Relaxed structures from a DFT study of a C vacancy near the interface of SiO2 on the polar faces of 4H-SiC

They can include metastable forms and reference structures, such as a clean host or a free molecule. Learned potentials proposed many of the starting structures, and made any amorphous part.

A periodic cell (C90H8O63Si120, charge -1, net moment 1 μB), relaxed in r2SCAN:
281
Lattice="11.0972 0 0 -0.4268 11.089 0 -0.8096 0.6209 25.9901" pbc="T T T"
C 4.064 4.619 0.5
C 4.934 1.619 0.636
C 3.172 7.606 0.616
C 7.963 1.025 0.728
C 0.974 5.284 0.724
C 6.162 6.844 0.687
C 8.276 9.011 0.69
C 2.318 10.541 0.743
C 10.852 0.094 0.752
C 1.89 2.365 0.753
C 10.018 3.036 0.778
C 7.037 3.874 0.768
C 9.184 6.049 0.808
C 0.179 8.269 0.785
C 5.306 9.798 0.765
Si 3.63 2.881 1.234
Si 2.757 5.835 1.17
Si 6.598 2.16 1.343
Si 5.742 5.113 1.292
Si 7.855 7.305 1.348
Si 4.882 8.067 1.321
Si 1.89 8.798 1.327
Si 7.033 10.304 1.265
Si 4.036 11.024 1.349
Si 1.462 0.642 1.373
Si 0.611 3.561 1.383
Si 8.74 4.301 1.389
Si -0.225 6.568 1.431
Si 9.983 9.482 1.37
Si 9.635 1.348 1.49
C 2.755 5.822 3.121
C 1.472 0.647 3.248
C 6.597 2.137 3.224
C 3.628 2.878 3.156
C 5.732 5.095 3.19
C 7.876 7.304 3.227
C 4.883 8.052 3.195
C 1.896 8.782 3.207
C 9.998 9.504 3.249
C 7.034 10.297 3.179
C 4.036 11.014 3.22
C 9.606 1.372 3.322
C 0.626 3.59 3.259
C 8.739 4.339 3.258
C -0.223 6.553 3.28
Si 5.315 3.37 3.845
Si 2.351 4.101 3.827
Si 4.453 6.327 3.823
Si 1.497 7.05 3.845
Si 6.589 8.56 3.833
Si 3.601 9.278 3.836
Si 6.168 0.415 3.857
Si 3.192 1.153 3.851
Si 0.217 1.875 3.919
Si 8.301 2.615 3.89
Si 10.45 4.824 3.892
Si 7.441 5.58 3.855
Si 9.582 7.788 3.886
Si 0.619 10.006 3.873
Si 8.725 10.736 3.896
C 6.163 0.409 5.739
C 3.191 1.143 5.747
C 5.323 3.368 5.745
C 2.363 4.092 5.741
C 7.446 5.587 5.745
C 4.459 6.33 5.724
C 1.49 7.04 5.737
C 6.583 8.563 5.73
C 3.586 9.249 5.697
C 0.212 1.877 5.791
C 8.304 2.619 5.768
C 10.451 4.828 5.768
C 9.583 7.794 5.767
C 0.621 10.008 5.766
C 8.723 10.745 5.772
Si 1.5 0.645 6.402
Si 9.589 1.384 6.387
Si 6.59 2.124 6.388
Si 3.639 2.842 6.404
Si 0.656 3.607 6.385
Si 8.733 4.351 6.377
Si 5.731 5.104 6.366
Si 2.772 5.819 6.383
Si -0.218 6.56 6.373
Si 7.856 7.328 6.363
Si 4.871 8.07 6.373
Si 1.902 8.766 6.377
Si 10.006 9.523 6.399
Si 7.002 10.284 6.399
Si 4.013 10.939 6.41
C -0.221 6.569 8.248
C 7.847 7.353 8.237
C 1.524 0.642 8.289
C 9.612 1.395 8.259
C 6.64 2.178 8.264
C 3.678 2.783 8.307
C 0.676 3.61 8.264
C 8.748 4.373 8.253
C 5.727 5.145 8.251
C 2.775 5.809 8.28
C 4.844 8.167 8.257
C 1.866 8.739 8.264
C 9.991 9.538 8.283
C 6.973 10.332 8.277
Si 7.008 3.894 8.845
Si 9.154 6.128 8.829
Si 7.898 0.943 8.911
Si 1.955 2.367 8.932
Si 10.06 3.112 8.854
Si 4.058 4.565 8.924
Si 1.062 5.338 8.91
Si 6.13 6.909 8.884
Si 3.189 7.564 8.904
Si 0.175 8.291 8.899
Si 8.248 9.079 8.899
Si 5.112 10.12 8.89
Si 2.397 10.442 8.876
Si -0.636 11.258 8.909
Si 5.037 1.532 9.044
C 10.057 3.112 10.718
C 6.992 3.878 10.7
C 9.158 6.141 10.681
C 7.882 0.95 10.832
C 1.922 2.417 10.842
C 4.041 4.623 10.833
C 1.052 5.354 10.824
C 6.155 6.863 10.786
C 3.185 7.581 10.818
C 0.187 8.309 10.793
C 8.282 9.072 10.797
C 5.284 9.832 10.835
C 2.33 10.536 10.81
C -0.662 11.288 10.803
C 4.901 1.697 10.961
Si 8.738 4.375 11.113
Si 1.48 0.682 11.413
Si 5.772 5.12 11.393
Si -0.258 6.577 11.399
Si 7.872 7.326 11.387
Si 4.891 8.104 11.448
Si 1.895 8.817 11.418
Si 10.006 9.559 11.396
Si 6.998 10.307 11.432
Si 9.591 1.441 11.454
Si 6.621 2.197 11.487
Si 3.612 2.925 11.528
Si 0.613 3.631 11.459
Si 2.766 5.861 11.454
Si 4.019 11.028 11.514
C 8.744 4.357 12.84
C 1.479 0.695 13.281
C 5.816 5.104 13.283
C -0.285 6.553 13.307
C 7.897 7.293 13.29
C 1.876 8.813 13.302
C 10.013 9.577 13.273
C 7.017 10.303 13.335
C 9.588 1.471 13.441
C 6.634 2.201 13.423
C 0.568 3.643 13.422
C 2.782 5.876 13.368
C 4.912 8.078 13.412
C 4.012 11.003 13.439
C 3.58 2.946 13.497
Si 7.639 5.461 13.808
Si 8.365 2.9 13.905
Si 10.201 4.814 13.863
Si 4.551 6.323 13.928
Si 1.421 7.091 13.903
Si 9.594 7.834 13.853
Si 0.616 10.062 13.893
Si 8.725 10.797 13.935
Si 6.169 0.447 13.981
Si 3.161 1.169 13.988
Si 0.226 1.891 14.001
Si 5.351 3.436 13.981
Si 6.655 8.55 13.965
Si 3.553 9.237 14.043
Si 2.247 4.215 14.057
C 8.731 4.435 15.166
H 1.26 7.16 15.351
O 9.534 7.965 15.489
O 0.666 10.227 15.547
O 6.061 0.438 15.602
O 2.948 1.052 15.624
O 5.515 3.65 15.618
O 4.777 6.186 15.568
O 6.981 8.584 15.606
O 8.731 10.54 15.574
O 0.418 1.675 15.671
O 1.984 4.504 15.678
O 3.318 8.958 15.667
Si 8.48 9.027 16.134
Si 1.521 0.561 16.234
H 8.713 4.482 16.252
Si 5.178 4.94 16.534
H 10.387 1.756 17.085
Si 2.392 5.151 17.111
O 2.43 6.767 17.124
Si 3.074 8.26 17.12
Si 6.216 0.761 17.157
O 7.437 1.803 17.33
O 3.875 4.591 17.43
O 6.266 5.308 17.671
O 8.744 8.974 17.707
O 1.636 0.43 17.839
O 4.877 1.47 17.756
O 4.539 8.188 17.793
O 6.074 10.425 17.891
O 10.01 1.549 17.954
O 2.096 9.123 18.085
O 1.494 4.594 18.341
Si 8.601 2.167 18.389
O 8.716 3.789 18.532
Si 5.569 9.079 18.645
O 8.943 6.497 18.709
Si 8.382 8.004 18.942
Si 1.473 10.342 18.948
O 6.77 8.08 19.06
Si 4.551 2.228 19.152
O 2.987 2.609 19.289
Si 5.874 5.056 19.263
O 5.481 3.499 19.425
Si 8.694 5.093 19.494
Si 1.877 3.713 19.66
H 4.825 5.949 19.746
O 0.06 10.024 19.657
O 8.159 1.459 19.779
O 4.831 9.559 19.988
O 7.22 5.246 20.148
O 0.52 3.009 20.201
O 2.494 10.693 20.181
O 4.967 1.174 20.298
O 9.037 8.605 20.279
O 9.796 4.885 20.652
Si 4.049 10.778 20.678
Si 10.087 9.701 20.823
O 2.433 4.656 20.886
Si 8.666 1.176 21.282
Si -0.523 3.616 21.299
O 9.256 11 21.318
O 9.514 2.49 21.729
O 1.047 6.703 21.75
O -0.239 9.026 22.078
O 7.347 0.937 22.209
Si 1.65 5.256 22.181
O 4.515 10.676 22.227
O 0.407 4.227 22.5
Si 0.188 7.636 22.759
Si 5.624 11.525 23.071
O 9.961 6.79 23.2
O 2.531 5.521 23.511
O 5.228 1.574 23.834
O 1.138 7.91 24.044
O 8.842 4.445 24.09
O 4.084 3.689 24.207
O 9.773 2.019 24.309
O 5.083 5.972 24.3
O 3.937 8.162 24.259
O 6.676 8.236 24.265
O 2.389 10.098 24.322
O 8.708 10.364 24.321
O 6.164 10.642 24.296
O 0.001 11.222 24.32
O 2.625 1.562 24.352
Si 9.591 5.865 24.47
Si 3.677 5.167 24.609
Si 4.071 2.196 24.749
Si 5.324 7.496 24.814
Si 2.444 8.544 24.763
Si 7.317 9.657 24.831
Si 1.5 11.301 24.895
Si 9.636 11.611 24.882
Si 8.806 3.108 25.044
O 7.454 2.126 25.317
O -0.092 5.658 25.28
O 8.54 6.744 25.346
H 0.999 3 25.648
H 6.262 4.487 25.664
H -0.661 8.84 25.68
H 4.467 10.43 25.663

A periodic cell (C90H8O63Si120), relaxed in r2SCAN:
281
Lattice="11.0972 0 0 -0.4268 11.089 0 -0.8096 0.6209 25.9901" pbc="T T T"
C 4.079 4.607 0.509
C 4.95 1.612 0.647
C 3.19 7.598 0.618
C 7.985 1.016 0.726
C 0.992 5.276 0.724
C 6.181 6.835 0.687
C 8.3 9 0.687
C 10.877 0.09 0.764
C 1.907 2.357 0.768
C 10.037 3.029 0.78
C 7.057 3.865 0.764
C 9.205 6.041 0.809
C 0.203 8.262 0.79
C 5.325 9.791 0.771
C 2.338 10.536 0.756
Si 3.645 2.869 1.246
Si 2.772 5.827 1.168
Si 6.619 2.152 1.336
Si 5.761 5.102 1.285
Si 7.876 7.295 1.34
Si 4.901 8.057 1.315
Si 1.914 8.791 1.332
Si 7.058 10.294 1.253
Si 1.487 0.637 1.389
Si 0.626 3.556 1.385
Si 8.759 4.292 1.385
Si -0.204 6.561 1.431
Si 10.007 9.474 1.367
Si 4.055 11.017 1.355
Si 9.656 1.343 1.49
C 2.767 5.814 3.124
C 6.615 2.128 3.222
C 3.639 2.861 3.184
C 5.749 5.08 3.185
C 7.898 7.292 3.223
C 4.904 8.037 3.196
C 1.923 8.78 3.218
C 10.027 9.497 3.248
C 7.065 10.283 3.17
C 4.064 11.002 3.233
C 1.503 0.646 3.279
C 9.626 1.369 3.327
C 0.637 3.587 3.265
C 8.754 4.331 3.26
C -0.201 6.549 3.286
Si 6.205 0.4 3.833
Si 5.329 3.357 3.843
Si 2.358 4.097 3.829
Si 7.455 5.569 3.847
Si 4.468 6.306 3.808
Si 6.615 8.544 3.817
Si 3.631 9.268 3.836
Si 3.23 1.13 3.896
Si 0.235 1.874 3.927
Si 8.313 2.608 3.891
Si 10.461 4.823 3.893
Si 1.517 7.052 3.851
Si 9.602 7.783 3.881
Si 0.644 10.003 3.881
Si 8.756 10.728 3.882
C 6.236 0.385 5.709
C 5.324 3.348 5.747
C 2.355 4.094 5.742
C 7.45 5.575 5.74
C 4.468 6.295 5.708
C 6.611 8.541 5.717
C 3.636 9.23 5.711
C 0.227 1.881 5.802
C 8.299 2.61 5.778
C 10.449 4.838 5.774
C 1.51 7.065 5.754
C 9.601 7.795 5.764
C 0.649 10.015 5.777
C 8.767 10.738 5.76
C 3.261 1.092 5.852
Si 4.904 8.008 6.336
Si 1.51 0.649 6.428
Si 9.593 1.381 6.387
Si 6.577 2.097 6.384
Si 3.629 2.86 6.412
Si 0.644 3.62 6.388
Si 8.729 4.343 6.375
Si 5.739 5.079 6.357
Si 2.773 5.826 6.382
Si -0.203 6.573 6.373
Si 7.88 7.308 6.352
Si 1.943 8.801 6.393
Si 10.038 9.519 6.395
Si 7.069 10.256 6.362
Si 4.196 10.861 6.425
C 5.714 5.097 8.243
C 7.866 7.328 8.227
C 4.896 8.018 8.227
C 7.054 10.272 8.249
C 1.442 0.718 8.311
C 9.549 1.4 8.26
C 6.47 2.045 8.275
C 3.564 2.927 8.304
C 0.61 3.659 8.267
C 8.698 4.345 8.252
C 2.747 5.87 8.281
C -0.202 6.616 8.251
C 1.985 8.908 8.29
C 10.023 9.548 8.281
Si 5.3 9.787 8.695
Si 6.94 3.819 8.844
Si 9.159 6.119 8.828
Si 7.839 0.911 8.911
Si 1.864 2.447 8.94
Si 10.012 3.116 8.856
Si 4.015 4.635 8.93
Si 1.042 5.373 8.916
Si 6.172 6.819 8.881
Si 3.194 7.6 8.91
Si 0.232 8.354 8.906
Si 8.307 9.039 8.896
Si -0.688 11.283 8.92
Si 4.686 1.619 9.046
Si 2.371 10.722 9.011
C 10.027 3.113 10.719
C 6.959 3.861 10.694
C 9.145 6.135 10.676
C 5.252 9.841 10.717
C 7.85 0.945 10.821
C 4.013 4.638 10.837
C 1.032 5.366 10.828
C 6.148 6.851 10.775
C 3.169 7.595 10.817
C 0.18 8.322 10.795
C 8.275 9.062 10.788
C -0.695 11.298 10.811
C 4.842 1.696 10.941
C 1.879 2.438 10.85
C 2.287 10.559 10.868
Si 8.708 4.372 11.109
Si 1.434 0.71 11.445
Si 5.748 5.115 11.396
Si -0.276 6.585 11.402
Si 7.862 7.318 11.387
Si 4.876 8.101 11.42
Si 1.874 8.823 11.437
Si 9.991 9.565 11.403
Si 6.979 10.302 11.398
Si 9.558 1.447 11.461
Si 6.582 2.187 11.471
Si 3.565 2.941 11.54
Si 0.576 3.649 11.473
Si 2.742 5.873 11.465
Si 3.994 11.028 11.499
C 8.713 4.36 12.835
C 1.447 0.706 13.296
C 5.792 5.104 13.275
C -0.309 6.559 13.306
C 7.877 7.293 13.283
C 1.854 8.818 13.312
C 9.992 9.58 13.273
C 6.986 10.297 13.301
C 9.557 1.475 13.442
C 6.599 2.199 13.403
C 0.537 3.652 13.429
C 2.757 5.886 13.373
C 4.896 8.086 13.38
C 4 10.999 13.419
C 3.553 2.951 13.496
Si 7.612 5.463 13.806
Si 8.331 2.904 13.899
Si 10.168 4.82 13.864
Si 4.532 6.329 13.92
Si 1.394 7.097 13.915
Si 9.569 7.837 13.854
Si 0.591 10.068 13.906
Si 8.696 10.797 13.924
Si 6.149 0.446 13.973
Si 3.14 1.169 13.984
Si 0.196 1.9 14.018
Si 5.326 3.439 13.979
Si 6.635 8.55 13.951
Si 3.537 9.237 14.039
Si 2.219 4.224 14.067
C 8.694 4.438 15.161
H 1.228 7.165 15.362
O 9.504 7.968 15.486
O 6.055 0.441 15.59
O 2.937 1.041 15.615
O 5.498 3.659 15.61
O 4.775 6.201 15.553
O 6.952 8.586 15.588
O 0.641 10.234 15.554
O 8.689 10.539 15.558
O 0.406 1.686 15.68
O 1.962 4.511 15.682
O 3.32 8.957 15.658
Si 8.448 9.028 16.133
Si 1.508 0.567 16.242
H 8.674 4.482 16.247
Si 5.17 4.955 16.527
H 10.388 1.77 17.108
Si 2.38 5.161 17.116
O 2.42 6.777 17.111
Si 3.072 8.266 17.12
Si 6.213 0.754 17.152
O 7.433 1.798 17.325
O 3.866 4.605 17.416
O 6.261 5.322 17.658
O 8.72 8.976 17.7
O 1.632 0.44 17.843
O 4.872 1.454 17.75
O 4.536 8.187 17.79
O 6.077 10.413 17.872
O 10 1.539 17.964
O 2.095 9.138 18.074
O 1.491 4.605 18.349
Si 8.591 2.166 18.392
O 8.711 3.789 18.519
Si 5.567 9.077 18.643
O 8.941 6.497 18.701
Si 8.376 8.002 18.941
Si 1.472 10.35 18.951
Si 4.552 2.228 19.144
O 6.764 8.075 19.063
O 2.989 2.615 19.274
Si 5.875 5.058 19.253
O 5.489 3.498 19.393
Si 8.695 5.092 19.486
Si 1.88 3.713 19.662
H 4.821 5.942 19.739
O 0.06 10.023 19.653
O 8.148 1.465 19.784
O 4.832 9.571 19.98
O 7.22 5.246 20.138
O 0.524 3.007 20.201
O 2.494 10.698 20.182
O 4.965 1.184 20.3
O 9.038 8.605 20.273
O 9.796 4.881 20.644
Si 4.051 10.786 20.677
Si 10.087 9.701 20.82
O 2.442 4.65 20.891
Si 8.668 1.177 21.282
Si -0.521 3.615 21.297
O 9.256 10.999 21.314
O 9.518 2.488 21.732
O 1.065 6.705 21.752
O -0.236 9.025 22.074
O 7.354 0.935 22.217
Si 1.657 5.252 22.183
O 4.519 10.679 22.226
O 0.407 4.231 22.499
Si 0.202 7.639 22.755
Si 5.633 11.515 23.074
O 9.98 6.787 23.203
O 2.536 5.51 23.519
O 5.242 1.556 23.858
O 1.152 7.918 24.043
O 8.859 4.441 24.095
O 4.103 3.68 24.215
O 9.802 2.015 24.317
O 5.093 5.963 24.306
O 3.955 8.158 24.26
O 6.698 8.22 24.267
O 2.418 10.099 24.337
O 8.727 10.363 24.327
O 6.177 10.623 24.293
O 0.021 11.205 24.331
O 2.633 1.563 24.367
Si 9.614 5.859 24.468
Si 3.687 5.157 24.609
Si 4.083 2.189 24.756
Si 5.341 7.487 24.81
Si 2.462 8.541 24.76
Si 7.337 9.647 24.824
Si 1.519 11.296 24.904
Si 9.658 11.606 24.886
Si 8.829 3.103 25.041
O 7.48 2.115 25.319
O -0.07 5.646 25.282
O 8.568 6.74 25.351
H 1.019 2.987 25.663
H 6.283 4.478 25.66
H -0.629 8.831 25.686
H 4.48 10.427 25.668

A periodic cell (C90H8O63Si120), relaxed in r2SCAN:
281
Lattice="11.0972 0 0 -0.4268 11.089 0 -0.8096 0.6209 25.9901" pbc="T T T"
C 4.065 4.667 0.494
C 4.938 1.663 0.635
C 3.175 7.658 0.629
C 7.966 1.068 0.727
C 1.889 2.409 0.748
C 0.977 5.328 0.725
C 6.16 6.897 0.702
C 8.285 9.053 0.697
C 10.854 0.136 0.755
C 10.017 3.077 0.779
C 7.039 3.925 0.764
C 9.191 6.098 0.81
C 0.196 8.319 0.812
C 5.309 9.844 0.779
C 2.324 10.589 0.752
Si 3.63 2.929 1.216
Si 2.759 5.884 1.165
Si 6.603 2.208 1.33
Si 5.742 5.162 1.287
Si 4.878 8.12 1.341
Si 7.041 10.347 1.261
Si 1.462 0.687 1.369
Si 0.609 3.604 1.376
Si 8.744 4.348 1.381
Si -0.217 6.614 1.435
Si 7.859 7.35 1.35
Si 1.909 8.852 1.354
Si 9.99 9.527 1.377
Si 4.04 11.073 1.352
Si 9.638 1.389 1.488
C 3.625 2.936 3.14
C 2.755 5.877 3.119
C 1.472 0.692 3.247
C 6.606 2.19 3.215
C 5.732 5.148 3.188
C 7.88 7.348 3.233
C 4.875 8.114 3.234
C 7.041 10.336 3.179
C 4.044 11.077 3.231
C 9.61 1.409 3.325
C 0.622 3.632 3.255
C 8.744 4.388 3.252
C -0.211 6.601 3.289
C 1.923 8.843 3.251
C 10.006 9.547 3.261
Si 6.187 0.467 3.831
Si 3.186 1.219 3.826
Si 5.316 3.42 3.824
Si 2.342 4.16 3.805
Si 7.444 5.622 3.849
Si 4.45 6.376 3.825
Si 6.595 8.6 3.84
Si 0.22 1.915 3.917
Si 8.313 2.663 3.874
Si 10.454 4.871 3.886
Si 1.507 7.106 3.856
Si 9.587 7.829 3.889
Si 3.62 9.371 3.903
Si 0.624 10.053 3.885
Si 8.727 10.773 3.899
C 6.213 0.472 5.706
C 3.17 1.241 5.71
C 5.32 3.411 5.725
C 2.336 4.167 5.712
C 7.447 5.618 5.742
C 4.451 6.381 5.731
C 6.587 8.588 5.742
C 0.215 1.904 5.798
C 8.329 2.663 5.751
C 10.455 4.872 5.766
C 1.505 7.111 5.753
C 9.587 7.824 5.773
C 0.625 10.05 5.782
C 8.717 10.767 5.786
C 3.629 9.413 5.851
Si 6.625 2.18 6.341
Si 4.517 0.155 6.419
Si 1.512 0.678 6.405
Si 9.591 1.405 6.383
Si 3.602 2.944 6.35
Si 0.644 3.64 6.376
Si 8.741 4.385 6.369
Si 5.731 5.139 6.355
Si 2.761 5.869 6.381
Si -0.208 6.599 6.375
Si 7.863 7.347 6.366
Si 4.881 8.106 6.394
Si 1.917 8.835 6.415
Si 10.008 9.547 6.404
Si 6.992 10.301 6.398
C 6.625 2.145 8.218
C 3.601 2.91 8.244
C 8.735 4.358 8.246
C 5.727 5.107 8.238
C 7.849 7.334 8.243
C 1.594 0.619 8.3
C 9.598 1.369 8.256
C 0.646 3.604 8.256
C 2.747 5.817 8.28
C -0.22 6.569 8.252
C 4.862 8.02 8.282
C 1.886 8.751 8.3
C 9.985 9.531 8.29
C 6.89 10.291 8.297
Si 4.884 1.621 8.697
Si 10.039 3.092 8.849
Si 6.995 3.86 8.83
Si 9.156 6.11 8.832
Si 7.866 0.903 8.908
Si 1.929 2.376 8.916
Si 4.037 4.6 8.913
Si 1.045 5.324 8.915
Si 6.158 6.816 8.901
Si 3.167 7.52 8.931
Si 0.174 8.283 8.918
Si 8.241 9.051 8.914
Si -0.621 11.24 8.913
Si 5.13 9.722 9.02
Si 2.455 10.385 9.014
C 10.044 3.074 10.711
C 6.975 3.822 10.679
C 9.15 6.1 10.682
C 7.874 0.894 10.817
C 4.863 1.573 10.763
C 1.9 2.379 10.822
C 4.034 4.578 10.818
C 1.042 5.317 10.826
C 6.157 6.802 10.798
C 3.182 7.534 10.84
C 0.179 8.268 10.808
C 8.282 9.027 10.807
C -0.667 11.251 10.803
C 5.301 9.735 10.893
C 2.308 10.477 10.872
Si 8.722 4.331 11.104
Si 1.463 0.649 11.427
Si 6.583 2.122 11.404
Si 5.764 5.062 11.394
Si -0.27 6.533 11.412
Si 7.871 7.278 11.403
Si 10.004 9.521 11.408
Si 9.58 1.403 11.45
Si 3.602 2.852 11.457
Si 0.598 3.594 11.459
Si 2.757 5.807 11.466
Si 4.89 8.016 11.502
Si 1.88 8.755 11.459
Si 7.012 10.255 11.459
Si 4.012 10.963 11.502
C 8.727 4.315 12.828
C 1.465 0.654 13.283
C 5.806 5.051 13.275
C -0.297 6.505 13.316
C 7.891 7.247 13.302
C 1.865 8.758 13.33
C 10.007 9.535 13.279
C 7.014 10.258 13.347
C 9.574 1.428 13.432
C 6.598 2.144 13.353
C 3.581 2.883 13.439
C 0.557 3.597 13.416
C 2.776 5.825 13.371
C 4.909 8.021 13.439
C 4.011 10.957 13.422
Si 7.624 5.41 13.808
Si 8.337 2.849 13.871
Si 10.182 4.761 13.862
Si 4.546 6.263 13.942
Si 1.409 7.033 13.924
Si 9.587 7.791 13.867
Si 0.608 10.02 13.907
Si 8.721 10.757 13.944
Si 6.16 0.407 13.973
Si 3.155 1.124 13.972
Si 0.214 1.849 14.006
Si 5.337 3.379 13.952
Si 2.244 4.159 14.042
Si 6.654 8.503 13.987
Si 3.547 9.188 14.058
C 8.698 4.369 15.153
H 1.248 7.089 15.371
O 9.533 7.931 15.498
O 6.062 0.434 15.591
O 2.949 1.022 15.605
O 5.498 3.579 15.589
O 4.787 6.12 15.57
O 6.986 8.55 15.62
O 0.665 10.196 15.554
O 8.733 10.508 15.579
O 0.416 1.64 15.67
O 2.007 4.439 15.665
O 3.321 8.923 15.677
Si 1.527 0.532 16.237
H 8.675 4.403 16.239
Si 8.486 8.998 16.15
Si 5.185 4.863 16.527
H 10.393 1.731 17.099
Si 2.405 5.096 17.104
O 2.454 6.714 17.109
Si 3.077 8.217 17.133
Si 6.216 0.741 17.155
O 7.442 1.78 17.325
O 3.882 4.523 17.423
O 6.281 5.234 17.651
O 8.76 8.959 17.717
O 4.879 1.449 17.755
O 4.541 8.159 17.804
O 1.235 11.487 17.836
O 6.07 10.396 17.874
O 10.009 1.513 17.961
O 2.082 9.074 18.084
O 1.498 4.55 18.329
Si 8.604 2.149 18.388
O 8.734 3.771 18.514
Si 5.578 9.054 18.647
O 8.957 6.48 18.702
Si 1.48 10.307 18.95
Si 8.396 7.984 18.951
O 6.783 8.056 19.051
Si 4.554 2.201 19.159
O 2.992 2.584 19.306
Si 5.888 5.019 19.251
O 5.49 3.467 19.435
Si 8.709 5.073 19.482
O 0.059 10.014 19.649
Si 1.88 3.69 19.664
H 4.838 5.923 19.71
O 8.152 1.46 19.782
O 4.857 9.535 19.997
O 7.232 5.222 20.131
O 0.526 2.987 20.212
O 2.507 10.647 20.178
O 4.973 1.143 20.299
O 9.048 8.585 20.288
O 9.806 4.869 20.644
Si 4.06 10.747 20.683
Si 10.089 9.698 20.821
O 2.428 4.658 20.876
Si 8.664 1.173 21.282
Si -0.517 3.605 21.303
O 9.249 10.993 21.308
O 9.517 2.482 21.736
O 1.056 6.716 21.752
O -0.222 9.048 22.08
O 7.347 0.936 22.212
Si 1.651 5.262 22.172
O 4.522 10.659 22.236
O 0.409 4.234 22.5
Si 0.205 7.658 22.759
Si 5.619 11.532 23.07
O 9.973 6.819 23.2
O 2.538 5.529 23.501
O 5.215 1.587 23.819
O 1.152 7.937 24.049
O 8.834 4.492 24.099
O 4.126 3.729 24.219
O 9.774 2.063 24.317
O 5.086 6.024 24.309
O 3.94 8.213 24.271
O 6.683 8.273 24.278
O 2.389 10.145 24.328
O 8.712 10.405 24.326
O 6.163 10.678 24.318
O 0.003 11.265 24.328
O 2.621 1.615 24.361
Si 9.596 5.907 24.471
Si 3.687 5.205 24.6
Si 4.079 2.232 24.742
Si 5.324 7.546 24.822
Si 2.446 8.592 24.768
Si 7.324 9.696 24.836
Si 1.502 11.348 24.899
Si 9.636 11.654 24.882
Si 8.802 3.151 25.042
O 7.45 2.168 25.317
O -0.088 5.69 25.285
O 8.562 6.803 25.352
H 0.992 3.04 25.643
H 6.262 4.541 25.66
H -0.623 8.897 25.706
H 4.464 10.466 25.677
